Relaxed structures: I41/amd Sn(100) on P4/mmm MnPt(110)

4 cells of Sn(100) on 5 of MnPt(110), with [012] along [1-1-2]; the film is strained by +1.8% and −3.8% in the plane and +1.0% along its normal. The learned potential PET-MAD placed the film on the substrate, for up to three pairs of terminations. DFT then relaxed up to 6 Å on each side of the interface, with the rest of the substrate held and the rest of the film rigid, and the same atoms of each slab alone.

The interface (Mn30Pt30Sn32), relaxed in r2SCAN+rVV10:
92
Lattice="-7.2976 3.9959 0 -3.6488 -7.9918 0 0 0 34.56" pbc="T T F"
Mn -3.649 -5.994 6.721
Pt -9.122 -3.996 6.721
Pt -5.473 -3.996 6.721
Pt -1.824 -3.996 6.721
Mn -7.298 -1.998 6.721
Mn -3.649 -1.998 6.721
Pt -5.473 0 6.721
Pt -1.824 0 6.721
Mn -7.298 1.998 6.721
Mn -3.649 1.998 6.721
Pt -5.473 -5.994 8.719
Mn -7.298 -3.996 8.719
Mn -3.649 -3.996 8.719
Pt -9.122 -1.998 8.719
Pt -5.473 -1.998 8.719
Pt -1.824 -1.998 8.719
Mn -7.298 0 8.719
Mn -3.649 0 8.719
Mn 0 0 8.719
Pt -5.473 1.998 8.719
Mn -3.649 -5.994 10.716
Pt -9.122 -3.996 10.716
Pt -5.473 -3.996 10.716
Pt -1.824 -3.996 10.716
Mn -7.298 -1.998 10.716
Mn -3.649 -1.998 10.716
Pt -5.473 0 10.716
Pt -1.824 0 10.716
Mn -7.298 1.998 10.716
Mn -3.649 1.998 10.716
Pt -5.47 -5.996 12.706
Mn -7.298 -3.997 12.705
Mn -3.647 -4.002 12.706
Pt -9.12 -1.996 12.714
Pt -5.473 -1.999 12.712
Pt -1.827 -2.001 12.714
Mn -7.3 0.003 12.707
Mn -3.649 -0.001 12.705
Mn 0 -0.001 12.711
Pt -5.478 1.999 12.707
Mn -3.642 -5.996 14.723
Pt -9.123 -4.001 14.693
Pt -5.475 -4.009 14.686
Pt -1.826 -3.998 14.711
Mn -7.301 -2.001 14.721
Mn -3.647 -1.996 14.72
Pt -5.472 0.011 14.687
Pt -1.825 0.003 14.692
Mn -7.305 2 14.724
Mn -3.65 1.997 14.72
Pt -5.489 -6.003 16.695
Mn -7.294 -3.994 16.666
Mn -3.658 -4.01 16.66
Pt -9.117 -2.029 16.735
Pt -5.473 -2.001 16.668
Pt -1.833 -1.972 16.73
Mn -7.29 0.009 16.656
Mn -3.652 -0.005 16.668
Mn -0.001 -0.004 16.651
Pt -5.458 2.005 16.7
Sn -9.245 -4.229 18.885
Sn -3.775 -2.236 18.872
Sn -7.151 -1.732 18.878
Sn -1.681 0.262 18.893
Sn -6.022 -4.615 19.048
Sn -3.038 -5.295 19.093
Sn -4.887 0.649 19.062
Sn -7.869 1.335 19.075
Sn -6.981 -2.002 21.895
Sn -3.931 -1.948 21.891
Sn -6.075 -5.026 22.023
Sn -9.405 -3.954 21.951
Sn -1.508 0.006 21.957
Sn -7.913 0.982 22.05
Sn -4.841 1.08 22.027
Sn -3.004 -4.928 22.059
Sn -2.866 -5.574 25.013
Sn -9.251 -4.575 25.013
Sn -6.223 -4.372 25.011
Sn -3.778 -2.577 25.013
Sn -7.136 -1.375 25.011
Sn -4.69 0.42 25.013
Sn -1.662 0.623 25.011
Sn -8.048 1.622 25.011
Sn -6.069 -5.042 27.93
Sn -3.01 -4.91 27.937
Sn -9.396 -3.91 27.937
Sn -6.981 -2.045 27.93
Sn -3.922 -1.913 27.937
Sn -1.508 -0.047 27.93
Sn -7.894 0.952 27.93
Sn -4.835 1.084 27.937

The strained slab of I41/amd Sn(100) alone (Sn32), relaxed in r2SCAN+rVV10:
32
Lattice="-7.2976 3.9959 0 -3.6488 -7.9918 0 0 0 22.4" pbc="T T F"
Sn -2.894 -5.446 6.688
Sn -6.2 -4.485 6.691
Sn -9.279 -4.446 6.689
Sn -3.806 -2.449 6.688
Sn -7.112 -1.488 6.691
Sn -4.719 0.548 6.689
Sn -1.64 0.51 6.691
Sn -8.024 1.509 6.691
Sn -2.999 -5.021 9.679
Sn -6.089 -4.924 9.68
Sn -9.384 -4.022 9.68
Sn -3.911 -2.024 9.679
Sn -7 -1.927 9.68
Sn -1.527 0.071 9.68
Sn -4.823 0.973 9.68
Sn -7.913 1.07 9.68
Sn -2.864 -5.575 12.679
Sn -9.249 -4.576 12.679
Sn -6.222 -4.373 12.678
Sn -3.776 -2.578 12.679
Sn -7.134 -1.376 12.678
Sn -4.689 0.419 12.679
Sn -1.661 0.622 12.678
Sn -8.046 1.621 12.678
Sn -6.067 -5.043 15.597
Sn -3.008 -4.91 15.603
Sn -9.394 -3.911 15.603
Sn -6.98 -2.046 15.597
Sn -3.921 -1.913 15.603
Sn -1.506 -0.048 15.597
Sn -7.892 0.951 15.597
Sn -4.833 1.084 15.603
